Relaxed surfaces of Sr8As5Br (I-4)

Miller indices refer to the conventional cell with roughly a = 9.6 Å, c = 9.5 Å. A slab's termination, or an adsorbate's site, needn't be the most stable one. Unless it was free, the lattice is the bulk crystal's, which may come from another functional.

A (110) slab (20 As, 4 Br and 32 Sr atoms), relaxed in r2SCAN+rVV10 with the first 18 atoms held:
56
Lattice="8.1854 0 0 -2.6707 15.4141 0 0 0 28.7844" pbc="T T F"
Sr 3.018 2.916 12.658
Sr 4.333 6.592 12.671
Sr 5.775 10.623 12.658
Sr -1.095 14.299 12.671
As -0.02 1.367 13.595
Sr 7.161 4.253 13.592
As 2.738 9.074 13.595
Sr 1.733 11.96 13.592
Br 4.093 0 14.392
Br -1.335 7.707 14.392
As 4.191 4.333 15.19
Sr 1.812 6.25 15.193
As -1.237 12.04 15.19
Sr 4.569 13.957 15.193
Sr 1.709 1.994 16.126
Sr 5.99 1.994 16.114
Sr 0.562 9.701 16.114
Sr 4.466 9.701 16.126
Br 1.706 3.9 7.819
Sr 4.349 2.214 8.573
Sr -0.931 9.897 8.64
As 6.653 0.357 8.661
As 1.328 8.169 8.745
Sr -0.7 5.92 9.433
Sr 3.26 6.041 9.409
Sr 1.927 13.679 9.528
Sr -2.15 13.851 9.462
Sr 0.283 2.389 10.151
As 2.747 0.502 10.433
As 5.533 8.209 10.382
Sr 3.02 10.051 10.402
As 5.485 3.939 10.85
As 0.016 11.667 10.903
Sr 5.827 0.608 11.752
Sr 0.367 8.242 11.792
As 4.08 13.005 11.815
As 1.344 5.33 11.88
As 0.007 4.39 16.886
Sr 5.726 6.253 17.005
As 2.794 12.092 16.988
Sr 0.326 14.016 17.013
As 8.13 0.015 17.897
As 2.633 7.772 17.916
As 4.088 1.405 18.344
As -1.38 9.148 18.406
Sr 5.945 12.156 18.434
Sr 3.116 4.343 18.569
Sr 0.137 6.504 19.329
Sr 1.319 10.513 19.345
Sr 2.887 14.355 19.282
Sr 6.889 2.846 19.355
As 5.564 5.37 20.034
As 0.181 13.11 20.121
Sr 1.925 0.507 20.198
Sr 4.65 8.059 20.155
Br 1.239 3.55 20.948

A (100) slab (15 As, 3 Br and 24 Sr atoms), relaxed in r2SCAN+rVV10 with the first 16 atoms held:
42
Lattice="9.4267 0 0 0 9.4642 0 0 0 29.5593" pbc="T T F"
As 3.584 1.257 12.395
As 8.297 3.475 12.432
Sr 0.646 0.66 12.987
Sr 1.819 4.04 13.174
As 1.129 7.08 13.523
Sr 7.608 6.338 14.088
Sr 4.067 7.672 14.119
Br 7.07 0 14.78
As 4.713 4.732 14.78
Sr 4.067 1.792 15.44
Sr 7.608 3.126 15.471
As 1.129 2.385 16.037
Sr 1.819 5.424 16.386
Sr 0.646 8.804 16.572
As 8.297 5.989 17.127
As 3.584 8.207 17.164
Sr 7.035 0.511 7.486
As 4.48 8.788 8.147
Sr 5.259 6 8.632
As 6.143 3.104 8.819
Sr 3.364 1.86 9.098
Sr 8.975 2.905 9.671
Br 2.087 4.879 9.723
As 9.368 9.404 9.745
Sr 2.824 8.081 10.651
Sr 8.764 6.56 10.836
Sr 6.344 0.398 11.1
As 5.803 6.928 11.52
Sr 5.418 3.945 11.915
Sr 5.418 5.519 17.644
As 5.803 2.536 18.039
Sr 6.344 9.066 18.459
Sr 8.764 2.904 18.723
Sr 2.824 1.383 18.908
As 9.368 0.06 19.814
Br 2.087 4.586 19.837
Sr 8.975 6.559 19.889
Sr 3.364 7.604 20.462
As 6.143 6.36 20.74
Sr 5.259 3.464 20.927
As 4.48 0.676 21.412
Sr 7.035 8.953 22.073

A (110) slab (10 As, 2 Br and 16 Sr atoms), relaxed in r2SCAN+rVV10 with the first 11 atoms held:
28
Lattice="8.1854 0 0 -2.7574 7.707 0 0 0 27.9871" pbc="T T F"
Sr 5.709 5.284 11.693
As -0.023 7.163 11.817
Sr 0.519 1.859 12.671
Sr 4.423 1.859 12.658
Sr 1.768 5.31 13.592
As 4.147 7.228 13.595
Br -1.379 3.854 14.392
As 2.694 2.486 15.19
Sr -1.067 7.307 15.193
Sr 5.732 0.937 16.126
Sr 4.29 4.968 16.114
Br 3.939 0.301 7.812
Sr 4.611 3.334 8.618
As 5.522 6.123 8.713
Sr 1.372 0.982 9.378
Sr 0.114 5.003 9.407
Sr 3.075 7.199 10.153
As 6.809 2.446 10.443
As 2.629 3.823 10.94
Sr 0.329 3.322 16.971
As 1.277 6.29 17.07
As 5.417 7.605 17.958
Sr 2.938 1.493 18.399
As 5.465 3.323 18.419
Sr -0.85 5.583 19.319
Sr 3.276 5.436 19.353
As 1.257 3.463 20.138
Sr 7.201 1.67 20.192

A (121) slab (15 As, 3 Br and 24 Sr atoms), relaxed in r2SCAN+rVV10 with the first 17 atoms held:
42
Lattice="8.1854 0 0 0.0433 13.3578 0 0 0 26.9718" pbc="T T F"
Sr 7.904 0.932 11.368
Sr 2.376 3.199 11.549
Sr 6.61 5.132 11.561
Sr 1.048 10.842 12.248
Sr 4.952 10.836 12.237
As 2.714 0.018 12.644
As 6.752 8.349 12.609
Sr 5.167 1.637 13.57
As 0.02 3.446 13.605
Br 4.093 5.029 13.61
Sr 0.946 6.691 13.573
As 6.905 12.496 14.044
As 2.737 9.183 14.18
Sr 1.024 0.947 15.048
Sr 5.19 7.62 15.229
Sr 7.847 9.887 15.411
Sr 3.896 11.819 15.422
Sr 0.845 12.232 7.95
Sr 7.685 3.942 8.469
Sr 3.631 4.207 8.469
As 5.779 6.314 8.623
As 1.499 1.666 8.716
Sr 7.975 8.191 9.62
As 2.496 10.423 9.584
Sr 3.816 0.024 9.778
Br 6.69 11.711 9.776
As 1.446 5.733 10.253
As 5.44 2.536 10.426
Sr 3.787 7.745 10.434
Sr 6.552 4.294 15.988
Sr 2.051 4.284 16.618
As 0.103 6.855 16.556
As 3.978 1.557 16.74
Sr 6.506 13.046 17.316
Sr 2.644 8.438 17.38
As 5.392 10.116 17.485
Br 1.278 11.532 17.542
As 4.365 5.821 17.893
As 8.032 2.306 17.989
Sr 6.508 7.68 18.765
Sr 2.101 0.701 18.858
Sr 5.32 3.215 19.024

A (112) slab (15 As, 3 Br and 24 Sr atoms), relaxed in r2SCAN+rVV10 with the first 17 atoms held:
42
Lattice="8.1854 0 0 0 13.3844 0 0 0 26.6446" pbc="T T F"
Sr 1.533 11.76 11.238
Sr 2.952 7.339 11.554
Sr 7.196 9.238 11.579
Sr 0.476 1.625 11.982
Sr 4.38 1.612 11.982
As 6.709 12.613 12.514
As 2.651 4.143 12.609
Sr 0.295 6.046 13.425
As 5.405 7.463 13.432
As 1.39 9.241 13.497
Sr 4.361 10.839 13.576
As 2.671 0 13.976
Br 6.763 3.346 13.976
Sr 0.217 11.772 14.914
Sr 4.247 5.068 15.091
Sr 5.666 0.646 15.407
Sr 1.725 2.546 15.433
Sr 0.521 0.261 7.877
Sr 4.61 3.048 7.949
Sr 6.029 8.085 8.311
Sr 1.715 8.35 8.268
As 3.831 5.994 8.549
As 7.896 10.729 8.573
As 2.872 0.938 9.434
As 6.967 2.281 9.49
Sr 5.659 12.627 9.648
Sr 1.462 4.205 9.653
Br 3.938 9.949 9.932
As 8.116 6.764 10.072
Sr 5.679 5.105 11.067
Sr 7.073 8.162 16.203
Sr 3.14 8.345 16.239
As 1.13 5.69 16.335
As 5.254 10.969 16.456
As 8.178 0.837 17.211
As 4.161 2.426 17.274
Sr 2.83 12.976 17.292
Sr 6.891 3.928 17.61
As 5.162 6.499 17.739
Br 1.082 10.214 17.815
Sr 2.939 4.832 18.585
Sr 6.919 12.016 18.6

A (211) slab (15 As, 3 Br and 24 Sr atoms), relaxed in r2SCAN+rVV10 with the first 16 atoms held:
42
Lattice="8.1854 0 0 -0.0433 13.3578 0 0 0 26.8454" pbc="T T F"
Sr 1.69 5.084 11.423
Sr 5.732 6.709 11.561
Sr 3.233 12.464 11.97
Sr 7.137 12.457 11.959
As 5.448 9.956 12.435
Br 1.379 1.694 12.461
Sr 2.995 8.268 13.268
Sr 7.047 3.521 13.392
As 0 6.706 13.426
As 4.038 5.053 13.491
As 5.452 0.91 13.836
As 1.433 10.903 13.941
Sr 7.24 9.242 14.899
Sr 3.096 2.569 15.073
Sr 4.404 11.772 15.284
Sr 0.304 0.039 15.422
Sr 3.202 0.413 7.918
Sr 0.613 5.753 8.26
Sr 4.541 5.435 8.376
Br 6.609 8.032 8.477
As 2.436 3.313 8.573
Sr 8.076 1.501 9.255
Sr 4.312 10.169 9.5
As 1.375 11.977 9.577
As 5.399 13.239 9.64
As 2.742 7.46 9.872
As 6.856 4.258 10.092
Sr 0.386 9.341 10.845
Sr 4.48 2.487 11
Sr 5.87 5.907 15.73
Sr 1.709 5.86 16.083
Br 3.846 8.499 16.402
As 8.161 3.255 16.5
As 6.773 11.684 17.241
Sr 5.652 1.314 17.259
Sr 1.357 10.488 17.332
As 2.771 13.299 17.303
As 7.861 7.585 17.741
As 4.184 4.187 17.776
Sr 1.985 2.367 18.629
Sr 5.761 9.395 18.632
Sr 6.91 4.917 18.811
